Relaxed structures from a DFT study of the aqueous cleavage of the Si-O bond of Si(OH)2-O in the ring Si(OH)2O(Si(OH)2O)2 (a cluster model of strained SiO2) by HF with H3O⁺; 3 further explicit waters, its parts already together

They can include metastable forms and fragments. Learned potentials proposed many of the starting structures.

The reactants' complex (1 F, 16 H, 13 O and 3 Si atoms, charge +1, singlet), relaxed in B3LYP-D4 in a continuum of water:
33
pbc="F F F"
O -0.052 -2.766 0.703
Si -0.605 -1.56 -0.206
O -1.743 -2.113 -1.244
O 0.613 -0.81 -1.012
Si 0.942 0.759 -1.33
O 1.034 1.112 -2.902
O 2.403 1.036 -0.641
O -0.239 1.622 -0.594
Si -1.467 1.239 0.426
O -1.26 1.922 1.89
O -2.894 1.693 -0.191
O -1.363 -0.38 0.641
F -1.421 1.014 -4.05
O 2.768 0.199 1.855
O 2.369 -2.39 1.864
O -3.009 0.035 -2.472
O 1.037 1.293 3.326
H 0.825 -2.669 1.156
H -1.566 -2.894 -1.792
H 0.194 1.117 -3.414
H 2.921 1.824 -0.87
H -1.506 2.847 2.045
H -3.134 1.251 -1.036
H -2.082 0.598 -3.414
H 2.623 -0.803 1.85
H 2.673 0.534 0.915
H 2.027 0.64 2.448
H 2.418 -2.741 2.77
H 3.063 -2.86 1.371
H -3.874 -0.142 -2.878
H -2.677 -0.832 -2.133
H 0.199 1.513 2.858
H 0.781 0.712 4.061

The products' complex (1 F, 16 H, 13 O and 3 Si atoms, charge +1, singlet), relaxed in B3LYP-D4 in a continuum of water:
33
pbc="F F F"
O -1.204 -3.84 -1.661
Si -0.632 -2.364 -1.298
O -0.056 -1.644 -2.633
O -1.897 -1.563 -0.656
Si -2.484 -0.179 -0.042
O -2.393 1.055 -1.128
O -4.044 -0.394 0.354
O -1.567 0.274 1.224
Si 1.281 -1.77 1.106
O 0.276 -1.402 2.32
O 2.154 -0.51 0.568
O 0.547 -2.439 -0.168
F 2.27 -2.88 1.705
O -0.072 2.303 -1.313
O 2.46 1.619 2.15
O 1.58 0.448 -1.914
O 0.026 2.441 1.25
H -0.642 -4.466 -2.141
H 0.561 -0.882 -2.505
H -2.969 1.06 -1.91
H -4.369 -1.271 0.611
H -0.473 -0.803 2.081
H 2.532 1.423 3.098
H 1.933 0.123 -1.047
H 0.621 1.593 -1.593
H 2.336 0.258 1.177
H 0.05 2.457 -0.308
H 3.215 2.197 1.948
H -0.976 1.869 -1.382
H -1.052 1.124 1.252
H 2.347 0.685 -2.458
H -0.265 3.264 1.673
H 0.908 2.214 1.641

An intermediate (1 F, 16 H, 13 O and 3 Si atoms, charge +1, singlet), relaxed in B3LYP-D4 in a continuum of water:
33
pbc="F F F"
O 2.244 1.981 0.14
Si 1.05 1.231 -0.696
O 0.851 1.835 -2.212
O 1.352 -0.369 -0.889
Si 0.487 -1.635 -0.317
O -0.09 -2.567 -1.533
O 1.525 -2.461 0.643
O -0.797 -1.074 0.478
Si -1.478 0.386 0.943
O -2.613 1.055 -0.131
O -0.967 1.027 2.43
O -0.272 1.381 0.18
F -2.747 -0.425 1.752
O 2.492 -1.03 2.861
O 1.562 1.313 2.715
O -1.773 -1.221 -3.317
O -1.846 1.184 -2.576
H 3.164 1.985 -0.169
H 1.034 2.772 -2.387
H 0.511 -3.149 -2.024
H 1.307 -3.363 0.928
H -3.52 0.731 -0.018
H -1.443 0.694 3.206
H -2.182 1.192 -1.6
H 2.197 -1.486 3.665
H 1.938 0.339 2.79
H 2.174 -1.582 2.11
H 1.911 1.689 1.863
H 0.535 1.244 2.634
H -1.217 -1.757 -2.705
H -1.821 0.18 -2.886
H -2.655 -1.624 -3.291
H -0.914 1.521 -2.587

An intermediate (1 F, 16 H, 13 O and 3 Si atoms, charge +1, singlet), relaxed in B3LYP-D4 in a continuum of water:
33
pbc="F F F"
O -1.036 -0.084 -3.142
Si 0.465 -0.561 -2.702
O 1.266 -0.973 -4.047
O 1.234 0.645 -1.896
Si 1.33 1.045 -0.32
O 2.789 1.569 0.145
O 0.316 2.262 0.048
O 0.905 -0.356 0.468
Si 0.391 -2.261 -0.08
O -0.923 -1.94 0.899
O 1.864 -2.619 0.565
O 0.29 -1.76 -1.634
F -0.058 -3.838 -0.39
O -0.859 1.866 2.613
O -2.273 0.246 1.164
O 0.938 -0.182 3.014
O -2.101 1.53 -1.082
H -1.171 0.358 -3.995
H 2.215 -1.172 -4.015
H 3.546 0.964 0.153
H -0.58 2.198 -0.362
H -1.517 -2.697 1.031
H 2.066 -3.567 0.582
H 0.952 -0.313 1.498
H -1.28 2.546 3.163
H -1.906 0.985 -1.878
H -0.396 2.333 1.887
H -1.722 -0.607 1.07
H -1.778 0.87 1.799
H -2.277 0.709 0.257
H 1.799 0.09 3.37
H -2.831 2.123 -1.322
H 0.342 0.591 3.138
